Relaxed surfaces of CoIr3Ga4 (Im-3m)

Miller indices refer to the conventional cell with roughly a = 5.9 Å. A slab's termination, or an adsorbate's site, needn't be the most stable one. Unless it was free, the lattice is the bulk crystal's, which may come from another functional.

A (110) slab (3 Co, 12 Ga and 9 Ir atoms, net moment 3 μB), relaxed in r2SCAN with the first 8 atoms held:
24
Lattice="5.1936 0 0 -1.7312 4.8966 0 0 0 24.9215" pbc="T T F"
Ga 0.866 1.224 11.401
Ir 3.462 1.224 11.401
Ir 0 3.672 11.401
Ga 2.597 3.672 11.401
Co 0 0 13.521
Ga 2.597 0 13.521
Ga -0.866 2.448 13.521
Ir 1.731 2.448 13.521
Ga 0.886 1.254 6.954
Ga 2.576 3.643 6.954
Ir 3.471 1.218 7.259
Ir -0.008 3.678 7.259
Ga 2.597 0 9.252
Ga -0.866 2.448 9.252
Co 1.731 2.448 9.329
Ir 0 0 9.367
Ir 3.413 1.259 15.592
Ir 0.05 3.637 15.592
Ga 0.83 1.174 15.651
Ga 2.633 3.723 15.651
Co 1.731 2.448 17.638
Ir 0 0 17.68
Ga 2.597 0 17.961
Ga -0.866 2.448 17.961

A (431) slab (9 Co, 36 Ga and 27 Ir atoms, net moment 10.4 μB), relaxed in r2SCAN with the first 28 atoms held:
72
Lattice="5.1936 0 0 1.7312 17.655 0 0 0 26.0813" pbc="T T F"
Ga 0.866 6.79 11.276
Co 3.462 6.79 11.276
Ir 1.731 15.618 11.276
Ga 4.328 15.618 11.276
Ir 1.731 4.414 11.865
Ga 4.328 4.414 11.865
Ga 2.597 13.241 11.865
Ir 5.194 13.241 11.865
Ga 2.597 2.037 12.453
Co 5.194 2.037 12.453
Ir 3.462 10.865 12.453
Ga 6.059 10.865 12.453
Ir 1.731 8.488 13.041
Ga 4.328 8.488 13.041
Ga 2.597 17.315 13.041
Ir 5.194 17.315 13.041
Ga 2.597 6.111 13.629
Ir 5.194 6.111 13.629
Co 3.462 14.939 13.629
Ga 6.059 14.939 13.629
Ga 0.866 3.735 14.217
Ir 3.462 3.735 14.217
Ir 1.731 12.562 14.217
Ga 4.328 12.562 14.217
Ir 1.731 1.358 14.805
Ga 4.328 1.358 14.805
Ga 2.597 10.186 14.805
Co 5.194 10.186 14.805
Ga 4.427 14.385 7.171
Ir 1.806 14.432 7.432
Ga 2.577 12.016 7.52
Ir 5.197 12.043 7.886
Ga 6.088 9.692 8.104
Ir 3.46 9.798 8.452
Ga 4.297 7.362 8.726
Ga 2.562 16.391 8.783
Ir 1.711 7.448 9.027
Co 5.17 16.131 8.973
Ga 2.608 5.066 9.29
Ir 5.183 5.115 9.613
Ga 6.101 13.755 9.56
Ir 3.509 13.922 9.628
Ga 0.837 2.669 9.915
Ga 4.29 11.499 10.103
Ir 3.445 2.776 10.193
Co 1.729 11.48 10.167
Ga 4.304 0.405 10.454
Ir 1.705 0.322 10.629
Ga 2.585 9.117 10.684
Ir 5.182 9.168 10.777
Ir 1.695 16.664 15.343
Ir 3.493 7.759 15.438
Ga 4.287 16.621 15.372
Ga 0.885 7.673 15.67
Co 1.792 5.306 15.9
Ir 5.232 14.273 15.923
Ga 2.615 14.328 15.998
Ga 4.381 5.424 16.179
Ir 5.195 3.01 16.486
Ga 6.063 11.89 16.486
Ir 3.456 11.981 16.469
Ga 2.604 3.043 16.792
Co 3.466 0.641 17.05
Ir 1.779 9.58 17.045
Ga 4.384 9.386 17.273
Ga 0.873 0.764 17.379
Ir 3.483 16.011 17.651
Ga 6.074 16.057 17.904
Co 1.643 13.647 18.22
Ga 4.209 13.715 18.488
Ir 5.145 11.402 18.652
Ga 2.521 11.284 18.862

A (431) slab (9 Co, 36 Ga and 27 Ir atoms, net moment 9.4 μB), relaxed in r2SCAN with the first 28 atoms held:
72
Lattice="5.1936 0 0 1.7312 17.655 0 0 0 24.9051" pbc="T T F"
Ir 1.731 0.34 10.688
Ga 4.328 0.34 10.688
Ga 2.597 9.167 10.688
Ir 5.194 9.167 10.688
Ga 0.866 6.79 11.276
Co 3.462 6.79 11.276
Ir 1.731 15.618 11.276
Ga 4.328 15.618 11.276
Ir 1.731 4.414 11.865
Ga 4.328 4.414 11.865
Ga 2.597 13.241 11.865
Ir 5.194 13.241 11.865
Ga 2.597 2.037 12.453
Co 5.194 2.037 12.453
Ir 3.462 10.865 12.453
Ga 6.059 10.865 12.453
Ir 1.731 8.488 13.041
Ga 4.328 8.488 13.041
Ga 2.597 17.315 13.041
Ir 5.194 17.315 13.041
Ga 2.597 6.111 13.629
Ir 5.194 6.111 13.629
Co 3.462 14.939 13.629
Ga 6.059 14.939 13.629
Ga 0.866 3.735 14.217
Ir 3.462 3.735 14.217
Ir 1.731 12.562 14.217
Ga 4.328 12.562 14.217
Ga 4.375 14.44 7.148
Ir 1.757 14.403 7.382
Ga 2.544 12.022 7.514
Ga 4.325 3.365 7.75
Ir 5.157 12.115 7.886
Co 1.642 3.258 8.014
Ga 6.062 9.766 8.087
Ga 2.649 0.958 8.173
Ir 3.441 9.84 8.44
Ir 5.214 1.062 8.454
Ga 2.665 16.364 8.621
Ga 4.303 7.418 8.74
Co 5.293 16.307 8.902
Ir 1.712 7.523 9.017
Ga 2.625 5.189 9.263
Ir 5.203 5.108 9.507
Ga 6.059 13.848 9.552
Ir 3.477 13.988 9.604
Ga 4.282 11.538 10.101
Ga 0.771 2.701 10.217
Ir 3.379 2.761 10.153
Co 1.718 11.534 10.156
Ir 1.773 1.341 14.74
Co 5.209 10.146 14.718
Ga 4.37 1.383 14.823
Ga 2.637 10.179 14.762
Ir 1.707 16.638 15.313
Ga 4.315 16.606 15.316
Ir 3.478 7.693 15.396
Ga 0.867 7.671 15.666
Co 1.761 5.329 15.891
Ir 5.256 14.222 15.979
Ga 4.359 5.439 16.212
Ga 2.649 14.248 16.279
Ir 3.543 11.882 16.45
Ir 5.228 3.065 16.481
Ga 2.622 3.111 16.761
Ga 6.089 11.944 16.811
Ir 1.701 9.63 16.907
Co 3.367 0.727 17.016
Ga 4.315 9.513 17.074
Ga 0.721 0.838 17.39
Ir 3.475 16.257 17.548
Ga 6.01 16.073 17.735

A (321) slab (7 Co, 28 Ga and 21 Ir atoms, net moment 7.9 μB), relaxed in r2SCAN with the first 24 atoms held:
56
Lattice="5.1936 0 0 -1.7312 12.9552 0 0 0 26.3409" pbc="T T F"
Co 0 2.776 11.167
Ga 2.597 2.776 11.167
Ga -0.866 9.254 11.167
Ir 1.731 9.254 11.167
Ga 0.866 0.463 11.968
Ir 3.462 0.463 11.968
Ir 0 6.94 11.968
Ga 2.597 6.94 11.968
Ga 0.866 4.627 12.77
Ir 3.462 4.627 12.77
Co 0 11.104 12.77
Ga 2.597 11.104 12.77
Ir 1.731 2.313 13.571
Ga 4.328 2.313 13.571
Ga 0.866 8.791 13.571
Ir 3.462 8.791 13.571
Ir 0 0 14.373
Ga 2.597 0 14.373
Ga -0.866 6.478 14.373
Co 1.731 6.478 14.373
Ir 0 4.164 15.174
Ga 2.597 4.164 15.174
Ga -0.866 10.642 15.174
Ir 1.731 10.642 15.174
Ga 2.666 1.363 7.216
Ir 0.044 1.256 7.445
Ga -0.922 11.862 7.776
Co 1.679 12 8.097
Ga 0.815 3.373 8.625
Ga 2.563 9.633 8.564
Ir -0.045 9.727 8.841
Ir 3.416 3.196 8.88
Ga 0.824 7.378 9.352
Ir 1.748 0.836 9.667
Ga 4.336 0.957 9.651
Co 3.414 7.512 9.654
Ga 4.317 5.203 10.087
Ir 1.707 5.134 10.314
Ga 0.798 11.504 10.387
Ir 3.39 11.57 10.405
Co 3.47 1.887 15.908
Ga 0.901 1.88 15.977
Ir 0.023 8.353 16.031
Ga 2.615 8.301 16.218
Ir 3.482 5.971 16.679
Ir -0.042 12.473 16.664
Ga 2.56 12.635 16.718
Ga 0.897 6.095 16.953
Ir 1.748 3.702 17.48
Co 3.496 10.329 17.517
Ga 0.908 10.083 17.729
Ga 4.308 3.826 17.828
Ir 0.013 1.516 18.244
Ga 2.63 1.59 18.611
Ir 1.665 12.15 18.9
Ga -0.954 12.2 19.158

A (211) slab (5 Co, 20 Ga and 15 Ir atoms, net moment 5 μB), relaxed in r2SCAN:
40
Lattice="5.1936 0 0 0 8.4812 0 0 0 26.5615" pbc="T T F"
Ga 2.601 6.379 7.206
Ir 5.178 6.387 7.476
Ga 0.928 0.084 8.192
Ga 0.779 4.117 8.197
Ir 3.377 4.279 8.512
Co 3.505 8.353 8.519
Ga 4.298 2.09 9.299
Ir 1.686 2.111 9.524
Ga 4.326 6.279 9.733
Ir 1.713 6.423 9.748
Ir 5.13 0.048 10.835
Ga 2.544 0.061 10.845
Ga 2.53 4.224 10.827
Co 5.169 4.199 10.873
Ga 0.856 2.126 11.992
Ir 3.446 2.139 12.088
Ga 0.845 6.387 12.073
Ir 3.445 6.376 12.102
Co 1.731 0.031 13.281
Ga 4.328 0.029 13.281
Ir 1.731 4.229 13.281
Ga 4.328 4.249 13.281
Ir 0.016 2.139 14.474
Ir 0.018 6.376 14.46
Ga 2.617 6.387 14.488
Ga 2.606 2.126 14.569
Ir 3.526 0.048 15.727
Ga 0.918 0.061 15.716
Ga 0.932 4.224 15.734
Co 3.487 4.199 15.689
Ga 4.33 6.279 16.828
Ir 1.749 6.423 16.814
Ir 1.776 2.111 17.038
Ga 4.358 2.09 17.263
Ir 0.086 4.279 18.049
Co 5.151 8.353 18.043
Ga 2.534 0.084 18.37
Ga 2.684 4.117 18.365
Ir 3.478 6.387 19.086
Ga 0.862 6.379 19.356

A (100) slab (4 Co, 16 Ga and 12 Ir atoms, net moment 2.9 μB), relaxed in r2SCAN:
32
Lattice="5.9971 0 0 0 5.9971 0 0 0 26.3142" pbc="T T F"
Ga 4.486 1.511 7.408
Ga 1.511 4.486 7.408
Ir 0 0 8.746
Ir 2.999 0 8.712
Ir 0 2.999 8.712
Co 2.999 2.999 8.752
Ga 1.523 1.523 10.016
Ga 4.474 4.474 10.016
Ga 4.502 1.495 10.201
Ga 1.495 4.502 10.201
Co 0 0 11.675
Ir 2.999 0 11.682
Ir 0 2.999 11.682
Ir 2.999 2.999 11.67
Ga 1.492 1.492 13.127
Ga 4.506 4.506 13.127
Ga 4.49 1.507 13.187
Ga 1.507 4.49 13.187
Ir 0 0 14.644
Ir 2.999 0 14.632
Ir 0 2.999 14.632
Co 2.999 2.999 14.64
Ga 1.503 1.503 16.113
Ga 4.494 4.494 16.113
Ga 4.521 1.476 16.298
Ga 1.476 4.521 16.298
Co 0 0 17.562
Ir 2.999 0 17.602
Ir 0 2.999 17.602
Ir 2.999 2.999 17.568
Ga 1.487 1.487 18.906
Ga 4.51 4.51 18.906

A (210) slab (8 Co, 32 Ga and 24 Ir atoms, net moment 8.4 μB), relaxed in r2SCAN:
64
Lattice="5.9971 0 0 0 13.4099 0 0 0 25.0479" pbc="T T F"
Ga 4.506 3.072 7.309
Ga 4.525 9.795 7.346
Ir 5.992 1.242 8.028
Co 2.881 1.345 8.028
Ir 0.05 7.986 8.059
Ir 2.915 7.997 8.052
Ga 1.557 5.906 8.199
Ga 4.448 6.064 8.325
Ga 1.471 12.653 8.332
Ga 4.511 12.723 8.315
Ir 3.026 4.045 9.133
Ir 5.996 4.143 9.113
Ir 3.037 10.867 9.134
Co 0.005 10.763 9.192
Ga 1.44 2.121 9.836
Ga 1.499 8.847 9.848
Ga 4.558 2.04 9.93
Ga 4.474 8.705 9.898
Ir 3.006 0.063 10.524
Ir 0.011 6.713 10.605
Co 2.989 6.719 10.57
Ir 0.018 13.393 10.599
Ga 1.513 4.725 11.126
Ga 4.494 4.725 11.105
Ga 4.496 11.42 11.128
Ga 1.523 11.426 11.162
Ir 2.987 2.718 11.843
Co 0.014 2.71 11.873
Ir 0.005 9.421 11.872
Ir 2.999 9.438 11.873
Ga 1.504 0.683 12.516
Ga 4.503 0.658 12.532
Ga 1.506 7.386 12.52
Ga 4.505 7.365 12.528
Ir 0.001 5.313 13.174
Ir 3.004 5.33 13.176
Co 3.013 12.041 13.174
Ir 5.986 12.033 13.205
Ga 1.498 3.331 13.92
Ga 4.522 3.325 13.886
Ga 1.495 10.026 13.943
Ga 4.512 10.026 13.922
Ir 3.017 1.358 14.449
Ir 3.01 8.038 14.443
Ir 0.007 1.278 14.524
Co 5.987 8.032 14.478
Ga 1.476 6.046 15.15
Ga 1.56 12.711 15.118
Ga 4.498 5.903 15.2
Ga 4.439 12.63 15.212
Ir 0.038 3.883 15.914
Co 3.004 3.988 15.856
Ir 2.998 10.608 15.935
Ir 0.028 10.706 15.915
Ga 1.513 2.027 16.733
Ga 4.47 2.098 16.716
Ga 1.45 8.687 16.723
Ga 4.556 8.845 16.849
Ir 2.993 0.099 17.02
Ir 3.049 6.765 16.989
Ir 5.914 6.754 16.995
Co 5.88 13.406 17.02
Ga 1.526 4.955 17.702
Ga 1.508 11.679 17.739
